Relaxed structures from a DFT study of interstitial H in amorphous In-Zn oxide (In:Zn = 2:1)

They can include metastable forms and reference structures, such as a clean host or a free molecule. Learned potentials proposed many of the starting structures, and made any amorphous part.

A periodic cell (HIn48O96Zn24, charge -1), relaxed in r2SCAN:
169
Lattice="13.0018 0 0 0 13.0018 0 0 0 13.0018" pbc="T T T"
O 4.409 11.259 0.009
O 3.943 3.974 0.052
O 6.737 5.212 0.127
O 6.832 12.889 0.067
In 8.781 4.737 0.277
O 4.613 7.379 0.317
Zn 2.69 2.677 0.686
Zn 12.692 3.883 0.688
O 7.712 2.843 0.96
O 2.198 6.172 1.016
In 5.655 3.391 1.161
Zn 0.287 6.674 1.202
O 9.783 12.124 1.31
O 4.37 1.623 1.366
Zn 5.937 6.408 1.4
In 2.886 8.212 1.409
O 11.137 3.083 1.617
Zn 10.021 10.213 1.67
O 12.086 10.537 1.677
O 0.17 0.756 1.776
In 10.853 1.06 1.759
O 4.69 9.467 1.945
In 7.783 12.426 1.91
Zn 4.555 11.373 2.102
O 9.349 5.067 2.237
O 12.907 5.122 2.186
O 0.93 8.096 2.511
O 2.252 3.059 2.639
O 4.892 4.985 2.551
O 7.016 7.441 2.614
O 10.266 8.542 2.624
O 3.009 12.326 2.627
O 8.829 1.095 2.768
In 2.749 5.159 2.775
Zn 12.705 12.161 2.827
In 8.403 3.192 3.032
O 6.018 12.314 3.046
O 3.477 7.276 3.219
In 12.231 9.094 3.183
In 3.374 1.315 3.26
Zn 0.558 2.033 3.273
O 6.332 2.881 3.291
In 11.26 4.451 3.281
In 8.947 6.899 3.333
In 5.309 8.224 3.583
O 8.54 11.172 3.646
O 11.435 0.464 3.751
O 0.372 10.807 4.009
Zn 6.129 1.163 4.078
In 5.798 4.623 4.449
O 7.824 4.937 4.406
In 9.529 12.882 4.44
O 1.623 0.802 4.485
O 9.934 3.129 4.481
O 12.742 3.32 4.54
In 1.835 7.858 4.486
O 2.965 9.659 4.517
In 2.319 11.647 4.452
O 10.524 5.937 4.612
O 2.218 5.653 4.821
O 4.47 1.585 4.982
In 6.59 11.387 4.992
O 12.655 8.312 5.112
O 7.43 0.397 5.244
O 5.583 6.721 5.183
O 8.974 8.11 5.155
Zn 9.313 10.006 5.226
O 5.871 9.329 5.281
O 10.944 11.082 5.596
O 4.494 11.769 5.635
In 11.387 2.184 5.771
Zn 10.913 7.424 5.783
In 0.706 4.69 5.934
In 9.201 4.582 5.963
In 12.903 10.36 6.043
In 7.187 7.8 6.238
O 9.923 0.776 6.285
In 3.995 9.826 6.332
O 4.942 4.336 6.386
O 7.975 10.787 6.397
In 3.963 6.236 6.47
O 2.727 7.956 6.511
O 1.53 11.696 6.461
Zn 4.515 0.476 6.575
In 1.444 0.877 6.576
O 1.59 3.046 6.87
O 10.926 3.908 6.978
O 7.993 5.963 7.089
In 7.953 1.049 7.172
O 12.474 1.007 7.168
O 8.042 3.174 7.447
In 10.646 12.086 7.468
O 10.731 7.091 7.651
In 1.121 7.36 7.831
O 0.137 9.232 7.765
O 5.999 0.4 7.872
O 3.112 1.04 7.921
In 6.438 4.731 7.935
In 3.27 3.309 8.042
O 2.687 5.451 8.02
O 7.699 8.49 8.139
O 5.237 6.832 8.24
O 10.231 10.153 8.217
In 11.843 5.265 8.285
O 4.669 10.113 8.274
Zn 8.317 10.523 8.311
O 8.795 12.59 8.396
H 0.723 3.474 8.467
O 5.149 3.392 8.96
In 8.83 6.811 8.977
In 11.467 8.736 8.991
Zn 5.593 11.758 8.952
Zn 12.33 1.527 9.076
O 0.097 3.653 9.199
O 11.51 12.465 9.336
O 2.345 8.115 9.435
In 9.024 3.506 9.53
In 6.097 8.706 9.46
In 5.881 1.594 9.637
In 3.632 6.445 9.647
O 12.742 6.85 9.575
Zn 3.269 9.825 9.642
O 7.57 5.085 9.693
O 10.266 5.219 9.652
O 10.644 2.127 9.792
Zn 9.659 0.424 9.888
O 6.981 10.724 9.858
O 7.872 1.782 9.985
In 2.708 0.685 10.066
In 0.149 11.559 10.124
O 2.773 2.885 10.169
O 2.275 11.374 10.174
O 0.638 0.728 10.335
O 10.102 7.907 10.364
O 4.735 12.981 10.367
O 12.767 9.521 10.63
O 7.331 7.621 10.82
O 4.577 8.977 10.87
Zn 1.123 4.007 10.968
O 4.796 5.487 10.985
Zn 4.364 3.577 11.137
O 2.059 5.842 11.128
In 1.071 7.731 11.106
Zn 6.647 5.861 11.274
In 11.17 6.24 11.36
O 8.903 12.8 11.527
Zn 11.074 2.72 11.648
Zn 7.496 11.456 11.618
O 5.718 2.174 11.786
O 9.214 3.35 11.793
O 12.117 4.417 11.858
In 8.873 8.49 12.01
In 7.87 1.667 12.17
O 2.647 0.376 12.302
In 2.431 11.198 12.335
O 0.311 11.652 12.317
Zn 10.397 12.077 12.455
In 4.794 0.379 12.648
In 0.471 0.792 12.625
O 11.322 0.935 12.59
Zn 3.511 5.825 12.574
O 12.542 7.498 12.614
O 10.312 10.029 12.578
O 1.047 2.841 12.711
O 9.556 6.584 12.675
O 1.856 9.182 12.764
In 5.405 9.283 12.792
In 12.427 9.698 12.771
O 7.412 9.859 12.791

A periodic cell (HIn48O96Zn24, charge -1), relaxed in HSE06:
169
Lattice="13.0018 0 0 0 13.0018 0 0 0 13.0018" pbc="T T T"
O 4.391 11.264 0.015
O 3.953 3.973 0.078
O 6.738 5.222 0.108
O 6.821 12.892 0.073
In 8.761 4.747 0.271
O 4.615 7.394 0.312
Zn 2.675 2.698 0.707
Zn 12.668 3.876 0.689
O 7.676 2.849 0.956
O 2.218 6.166 1.049
In 5.644 3.389 1.196
Zn 0.308 6.686 1.209
O 9.758 12.103 1.312
O 4.365 1.622 1.379
Zn 5.949 6.418 1.379
In 2.9 8.209 1.413
In 10.858 1.042 1.749
O 11.148 3.053 1.654
Zn 10.041 10.19 1.651
O 12.098 10.501 1.653
O 0.187 0.751 1.772
O 4.699 9.471 1.943
In 7.782 12.449 1.915
Zn 4.559 11.378 2.12
O 9.346 5.053 2.224
O 12.848 5.14 2.157
O 0.96 8.1 2.517
O 4.91 4.994 2.563
O 7.033 7.431 2.612
O 10.289 8.54 2.646
O 8.831 1.112 2.746
O 2.257 3.072 2.654
O 3.023 12.326 2.675
In 2.784 5.166 2.789
Zn 12.704 12.138 2.797
In 8.416 3.201 3.021
O 6.036 12.319 3.049
O 3.51 7.302 3.225
In 12.26 9.085 3.175
In 3.356 1.317 3.268
Zn 0.544 2.036 3.288
O 6.36 2.912 3.316
In 11.259 4.443 3.286
In 8.963 6.894 3.331
In 5.343 8.233 3.57
O 11.412 0.4 3.696
O 8.542 11.21 3.667
O 0.366 10.8 4.001
Zn 6.127 1.183 4.085
In 5.839 4.675 4.443
O 7.851 4.979 4.396
In 9.52 12.921 4.429
O 1.618 0.815 4.489
O 9.921 3.133 4.495
In 1.864 7.851 4.489
In 2.294 11.652 4.47
O 12.724 3.332 4.565
O 10.527 5.935 4.599
O 2.934 9.675 4.566
O 2.202 5.662 4.783
O 4.461 1.569 4.97
In 6.607 11.41 5.001
O 8.981 8.11 5.144
O 12.682 8.305 5.095
O 7.44 0.421 5.243
O 5.601 6.758 5.195
O 5.898 9.346 5.25
Zn 9.306 10.018 5.2
O 10.965 11.032 5.654
O 4.527 11.762 5.657
In 11.364 2.237 5.829
Zn 10.944 7.415 5.775
In 0.739 4.702 5.933
In 9.203 4.612 5.954
In 12.918 10.346 6.036
In 7.213 7.795 6.222
O 9.948 0.76 6.277
In 4.04 9.816 6.311
O 5.009 4.377 6.359
O 7.992 10.808 6.397
O 1.487 11.73 6.447
In 4.018 6.25 6.519
O 2.752 7.928 6.51
Zn 4.51 0.479 6.581
In 1.437 0.905 6.567
O 1.626 3.068 6.854
O 10.9 3.954 6.988
O 7.988 5.954 7.094
In 7.961 1.048 7.163
O 12.501 1.108 7.17
O 8.057 3.155 7.453
In 10.602 12.041 7.473
O 10.725 7.092 7.648
O 0.121 9.205 7.745
In 1.121 7.356 7.808
O 6.006 0.406 7.872
O 3.086 1.035 7.926
In 6.465 4.678 7.922
O 2.729 5.428 8.025
In 3.242 3.298 8.093
O 7.68 8.476 8.12
In 11.829 5.284 8.298
O 5.222 6.855 8.281
O 4.656 10.102 8.259
O 10.211 10.161 8.316
Zn 8.3 10.502 8.31
O 8.791 12.612 8.394
H 0.699 3.49 8.457
O 5.144 3.361 8.924
Zn 5.577 11.753 8.942
In 8.814 6.807 8.98
In 11.464 8.722 8.986
Zn 12.322 1.507 9.086
O 0.094 3.683 9.195
O 11.545 12.475 9.281
O 2.333 8.092 9.43
In 6.088 8.697 9.447
In 9.022 3.503 9.547
In 5.875 1.584 9.632
O 12.736 6.852 9.573
Zn 3.26 9.805 9.623
O 7.563 5.06 9.677
O 10.251 5.22 9.657
In 3.618 6.432 9.654
O 10.635 2.128 9.803
O 6.966 10.718 9.84
Zn 9.646 0.432 9.889
O 7.853 1.799 10.008
In 2.7 0.67 10.071
In 0.142 11.563 10.131
O 2.776 2.867 10.188
O 2.26 11.357 10.171
O 0.64 0.72 10.354
O 10.107 7.888 10.359
O 4.721 12.983 10.354
O 12.765 9.527 10.62
O 7.353 7.598 10.764
O 4.589 8.994 10.863
Zn 1.105 4.011 10.977
O 4.777 5.47 10.98
O 2.053 5.85 11.144
In 1.059 7.728 11.093
Zn 4.359 3.563 11.162
Zn 6.63 5.855 11.245
In 11.162 6.237 11.363
O 8.888 12.806 11.527
Zn 7.49 11.447 11.605
Zn 11.056 2.711 11.66
O 5.694 2.148 11.773
O 9.2 3.342 11.817
O 12.098 4.417 11.861
In 8.865 8.473 11.98
In 7.839 1.672 12.173
O 2.645 0.353 12.299
In 2.427 11.182 12.316
O 0.314 11.64 12.311
Zn 10.367 12.07 12.463
In 0.477 0.78 12.633
O 11.328 0.92 12.603
Zn 3.511 5.824 12.583
O 12.549 7.501 12.604
O 10.304 10.01 12.568
In 4.781 0.379 12.655
O 1.035 2.831 12.716
O 9.548 6.581 12.665
In 12.417 9.688 12.745
O 7.392 9.823 12.74
O 1.878 9.173 12.76
In 5.381 9.3 12.786

A periodic cell (In48O96Zn24), relaxed in r2SCAN:
168
Lattice="13.0018 0 0 0 13.0018 0 0 0 13.0018" pbc="T T T"
O 4.403 11.302 0.03
O 6.842 12.917 0.043
O 3.93 4.03 0.109
O 6.713 5.245 0.151
In 8.74 4.713 0.299
O 4.593 7.434 0.356
Zn 2.698 2.682 0.668
Zn 12.642 3.883 0.724
O 7.714 2.838 0.953
O 2.173 6.216 1.036
In 5.661 3.423 1.18
Zn 0.268 6.711 1.224
O 9.76 12.182 1.303
O 4.393 1.65 1.361
Zn 5.919 6.457 1.426
In 2.866 8.245 1.448
O 11.054 3.101 1.615
O 0.09 0.695 1.731
Zn 9.971 10.261 1.712
O 12.03 10.532 1.712
In 10.831 1.073 1.762
In 7.766 12.511 1.912
O 4.658 9.517 1.981
Zn 4.602 11.437 2.104
O 9.335 5.085 2.248
O 12.867 5.154 2.183
O 0.89 8.127 2.536
O 2.289 3.083 2.639
O 4.877 5.031 2.562
O 3.019 12.351 2.575
O 6.964 7.494 2.661
O 10.219 8.577 2.674
O 8.839 1.14 2.824
In 2.738 5.19 2.782
Zn 12.662 12.139 2.839
Zn 0.64 1.956 3.109
In 8.426 3.223 3.056
O 6.028 12.392 3.078
In 12.184 9.092 3.231
In 3.426 1.33 3.261
O 6.365 2.959 3.308
In 11.228 4.487 3.266
O 3.438 7.276 3.264
In 8.897 6.923 3.352
In 5.253 8.315 3.636
O 8.537 11.192 3.613
O 11.402 0.469 3.797
O 0.389 10.796 3.998
Zn 6.169 1.265 4.152
O 12.71 3.17 4.276
O 1.634 0.768 4.418
In 5.842 4.745 4.424
O 7.866 5.047 4.405
In 2.344 11.65 4.394
In 1.808 7.918 4.501
O 3.041 9.677 4.511
In 9.48 12.874 4.487
O 9.942 3.191 4.602
O 10.523 5.985 4.609
O 2.016 5.714 4.847
O 4.482 1.623 4.986
In 6.58 11.477 5.04
O 5.519 6.832 5.206
O 8.959 8.114 5.193
O 12.68 8.334 5.194
Zn 9.28 9.999 5.167
O 7.462 0.477 5.301
O 5.9 9.423 5.32
In 11.466 2.025 5.578
O 10.945 11.048 5.577
In 0.702 4.344 5.687
O 4.508 11.866 5.681
Zn 10.899 7.436 5.84
In 9.256 4.686 5.963
In 12.919 10.433 6.038
In 7.153 7.809 6.237
O 9.982 0.754 6.325
O 5.054 4.44 6.32
In 4.015 9.929 6.362
O 8.066 10.921 6.38
O 1.599 11.696 6.417
In 1.539 0.876 6.525
O 1.968 3.009 6.506
In 3.902 6.203 6.481
O 2.742 8.023 6.512
Zn 4.487 0.612 6.632
O 11.802 4.309 6.636
O 12.606 1.208 7.13
O 8.007 5.987 7.109
In 8.013 1.11 7.255
O 8.288 3.255 7.43
In 10.553 11.979 7.461
O 10.786 7.05 7.695
O 6.001 0.506 7.878
O 0.141 9.455 7.851
O 3.039 1.063 8.033
In 6.361 4.801 7.97
O 2.484 5.619 7.999
In 1.284 7.715 7.957
O 7.662 8.507 8.126
O 10.156 10.067 8.233
O 5.179 6.813 8.255
O 4.693 10.181 8.308
Zn 8.268 10.532 8.303
In 2.706 3.399 8.375
In 12.031 5.168 8.519
O 8.8 12.618 8.459
O 4.905 3.53 8.917
Zn 12.527 1.823 9.014
In 8.858 6.833 8.969
In 11.47 8.725 8.998
Zn 5.643 11.855 8.966
O 0.425 3.686 9.18
O 11.53 12.405 9.244
O 12.918 6.925 9.389
In 6.109 8.746 9.486
In 5.742 1.756 9.59
In 8.999 3.527 9.556
O 2.458 8.232 9.596
O 10.716 2.195 9.719
O 7.553 5.109 9.693
O 10.303 5.208 9.666
In 3.608 6.443 9.666
Zn 3.382 9.949 9.768
Zn 9.845 0.43 9.869
O 7.77 1.86 9.901
O 6.991 10.76 9.855
In 2.687 0.636 10.125
In 0.142 11.551 10.103
O 0.598 0.742 10.334
O 2.266 11.404 10.261
O 4.753 0.043 10.382
O 2.773 2.832 10.414
O 10.152 7.869 10.41
O 12.759 9.502 10.655
O 7.387 7.634 10.784
O 4.665 9.057 10.935
O 4.796 5.558 11.032
Zn 1.08 4.018 11.053
Zn 4.381 3.65 11.203
O 2.05 5.871 11.156
In 1.074 7.76 11.163
Zn 6.658 5.906 11.293
In 11.076 6.23 11.483
O 8.915 12.87 11.461
Zn 11.061 2.725 11.623
Zn 7.512 11.504 11.6
O 5.71 2.235 11.792
O 9.201 3.367 11.771
O 12.084 4.442 11.883
In 8.864 8.527 12.02
In 7.838 1.691 12.099
O 0.26 11.662 12.313
O 2.618 0.398 12.363
In 2.387 11.24 12.441
Zn 10.355 12.11 12.45
In 4.797 0.413 12.633
In 0.424 0.808 12.581
O 11.285 0.973 12.57
Zn 3.507 5.877 12.613
O 12.507 7.497 12.617
O 10.283 10.062 12.594
O 9.469 6.606 12.743
O 1 2.852 12.782
O 1.816 9.216 12.824
In 12.388 9.723 12.789
O 7.421 9.906 12.795
In 5.416 9.34 12.863
